Relaxed structures from a DFT study of CH2C(O)CC(C)O adsorbed on Mo(321)

They can include metastable forms and reference structures, such as a clean host or a free molecule. Learned potentials proposed many of the starting structures, and made any amorphous part.

A slab (C5H2Mo66O2), relaxed in rev-vdW-DF2 with the first 30 atoms held:
75
Lattice="9.9571 0 0 -1.9914 11.1768 0 0 0 25" pbc="T T F"
Mo 0 0 6
Mo 7.966 1.863 6
Mo 5.974 3.726 6
Mo 3.983 5.588 6
Mo 1.991 7.451 6
Mo 0 9.314 6
Mo 2.987 0.532 6.841
Mo 0.996 2.395 6.841
Mo 8.961 4.258 6.841
Mo 6.97 6.121 6.841
Mo 4.978 7.983 6.841
Mo 2.987 9.846 6.841
Mo 5.974 1.065 7.683
Mo 3.983 2.927 7.683
Mo 1.991 4.79 7.683
Mo 0 6.653 7.683
Mo 7.966 8.516 7.683
Mo 5.974 10.379 7.683
Mo 8.961 1.597 8.525
Mo 6.97 3.46 8.525
Mo 4.978 5.322 8.525
Mo 2.987 7.185 8.525
Mo 0.996 9.048 8.525
Mo -0.996 10.911 8.525
Mo 3.983 0.266 9.366
Mo 1.991 2.129 9.366
Mo 0 3.992 9.366
Mo 7.966 5.854 9.366
Mo 5.974 7.717 9.366
Mo 3.983 9.58 9.366
Mo 6.973 0.806 10.224
Mo 4.97 2.668 10.203
Mo 3.003 4.51 10.216
Mo 1.026 6.383 10.225
Mo -0.976 8.24 10.202
Mo 6.986 10.107 10.192
Mo 0.031 1.324 11.061
Mo 7.992 3.181 11.082
Mo 6.002 5.031 11.089
Mo 4.021 6.885 11.064
Mo 2.03 8.762 11.064
Mo 0.041 10.62 11.062
Mo 3.001 1.857 11.901
Mo 1.041 3.73 11.874
Mo -0.942 5.562 11.894
Mo 7.019 7.438 11.904
Mo 5.018 9.28 11.886
Mo 3.013 11.167 11.917
Mo 8.028 0.438 12.749
Mo 8.007 9.817 12.746
Mo 6 2.393 12.779
Mo 1.978 6.11 12.77
Mo 0.014 7.96 12.754
Mo 3.989 4.298 12.884
Mo 0.996 1.093 13.469
Mo 8.914 2.903 13.538
Mo 4.945 6.756 13.533
Mo 2.948 8.566 13.474
Mo 0.988 10.395 13.512
Mo 6.945 4.87 13.55
Mo -0.036 5.276 14.223
Mo 7.974 7.177 14.23
Mo 5.947 9.028 14.232
Mo 3.833 1.483 14.336
Mo 1.831 3.374 14.325
Mo 4.046 10.934 14.281
C 7.378 1.717 14.366
C 5.764 3.547 14.841
C 6.229 2.2 15.084
C 4.066 5.356 15.123
C 4.408 3.97 15.212
H 4.923 6.029 15.474
H 3.112 5.637 15.583
O 5.441 1.227 15.718
O 3.447 3.104 15.721

A slab (C5H2Mo66O2), relaxed in rev-vdW-DF2 with the first 30 atoms held:
75
Lattice="9.9571 0 0 -1.9914 11.1768 0 0 0 25" pbc="T T F"
Mo 0 0 6
Mo 7.966 1.863 6
Mo 5.974 3.726 6
Mo 3.983 5.588 6
Mo 1.991 7.451 6
Mo 0 9.314 6
Mo 2.987 0.532 6.841
Mo 0.996 2.395 6.841
Mo 8.961 4.258 6.841
Mo 6.97 6.121 6.841
Mo 4.978 7.983 6.841
Mo 2.987 9.846 6.841
Mo 5.974 1.065 7.683
Mo 3.983 2.927 7.683
Mo 1.991 4.79 7.683
Mo 0 6.653 7.683
Mo 7.966 8.516 7.683
Mo 5.974 10.379 7.683
Mo 8.961 1.597 8.525
Mo 6.97 3.46 8.525
Mo 4.978 5.322 8.525
Mo 2.987 7.185 8.525
Mo 0.996 9.048 8.525
Mo -0.996 10.911 8.525
Mo 3.983 0.266 9.366
Mo 1.991 2.129 9.366
Mo 0 3.992 9.366
Mo 7.966 5.854 9.366
Mo 5.974 7.717 9.366
Mo 3.983 9.58 9.366
Mo 6.986 0.779 10.185
Mo 4.994 2.659 10.222
Mo 3.009 4.525 10.208
Mo 1.011 6.383 10.204
Mo -0.976 8.239 10.203
Mo 6.976 10.109 10.244
Mo 0.029 1.312 11.089
Mo 7.996 3.176 11.079
Mo 6.008 5.04 11.058
Mo 4.025 6.898 11.07
Mo 2.036 8.758 11.072
Mo 0.033 10.633 11.068
Mo 3.008 1.867 11.854
Mo 1.051 3.704 11.894
Mo -0.953 5.572 11.912
Mo 6.998 7.38 11.913
Mo 5.008 9.307 11.944
Mo 3 11.166 11.884
Mo 5.946 2.401 12.656
Mo 7.968 0.571 12.825
Mo 3.976 4.267 12.765
Mo 2.015 6.112 12.757
Mo 0.041 7.964 12.755
Mo 8.032 9.733 12.774
Mo 0.964 1.037 13.539
Mo 8.96 3.034 13.547
Mo 4.95 6.66 13.497
Mo 2.997 8.543 13.51
Mo 1.023 10.423 13.476
Mo 6.895 4.764 13.675
Mo 3.9 1.603 14.249
Mo 1.984 3.419 14.222
Mo 0.028 5.33 14.228
Mo 7.927 7.105 14.222
Mo 6.029 9.089 14.292
Mo 3.868 10.88 14.337
C 7.387 11.014 14.372
C 7.916 1.758 14.927
C 8.271 0.377 15.116
C 6.667 2.339 15.442
O 5.585 1.522 15.57
O 5.452 10.609 15.741
C 6.548 3.703 15.79
H 5.597 4.011 16.233
H 7.448 4.169 16.205

A slab (C5H2Mo66O2), relaxed in rev-vdW-DF2 with the first 30 atoms held:
75
Lattice="9.9571 0 0 -1.9914 11.1768 0 0 0 25" pbc="T T F"
Mo 0 0 6
Mo 7.966 1.863 6
Mo 5.974 3.726 6
Mo 3.983 5.588 6
Mo 1.991 7.451 6
Mo 0 9.314 6
Mo 2.987 0.532 6.841
Mo 0.996 2.395 6.841
Mo 8.961 4.258 6.841
Mo 6.97 6.121 6.841
Mo 4.978 7.983 6.841
Mo 2.987 9.846 6.841
Mo 5.974 1.065 7.683
Mo 3.983 2.927 7.683
Mo 1.991 4.79 7.683
Mo 0 6.653 7.683
Mo 7.966 8.516 7.683
Mo 5.974 10.379 7.683
Mo 8.961 1.597 8.525
Mo 6.97 3.46 8.525
Mo 4.978 5.322 8.525
Mo 2.987 7.185 8.525
Mo 0.996 9.048 8.525
Mo -0.996 10.911 8.525
Mo 3.983 0.266 9.366
Mo 1.991 2.129 9.366
Mo 0 3.992 9.366
Mo 7.966 5.854 9.366
Mo 5.974 7.717 9.366
Mo 3.983 9.58 9.366
Mo 6.976 0.794 10.198
Mo 4.987 2.652 10.208
Mo 3.011 4.53 10.213
Mo 1.017 6.385 10.208
Mo -0.973 8.236 10.197
Mo 6.977 10.115 10.238
Mo 0.03 1.31 11.075
Mo 7.991 3.167 11.087
Mo 6.018 5.026 11.075
Mo 4.029 6.904 11.063
Mo 2.043 8.762 11.073
Mo 0.038 10.63 11.065
Mo 5.002 0.015 11.892
Mo 3.004 1.872 11.851
Mo 1.041 3.704 11.89
Mo -0.954 5.561 11.915
Mo 7.015 7.391 11.89
Mo 5.01 9.317 11.948
Mo 5.935 2.4 12.731
Mo 3.95 4.264 12.731
Mo 8.009 0.563 12.808
Mo 2.016 6.12 12.761
Mo 0.051 7.95 12.764
Mo 8.047 9.721 12.759
Mo 0.96 1.043 13.53
Mo 8.959 3.003 13.548
Mo 4.946 6.667 13.479
Mo 3.001 8.563 13.494
Mo 1.028 10.41 13.479
Mo 6.901 4.823 13.598
Mo 1.952 3.442 14.225
Mo 0.029 5.298 14.237
Mo 7.934 7.107 14.223
Mo 3.835 1.545 14.269
Mo 6.041 9.046 14.265
Mo 3.869 11.039 14.363
C 7.422 10.983 14.366
C 7.871 1.649 14.919
O 6.139 3.277 14.851
C 8.297 0.286 15.12
C 6.56 2.097 15.358
O 5.485 10.508 15.736
C 5.57 1.388 16.127
H 4.739 2.031 16.479
H 5.886 0.671 16.888
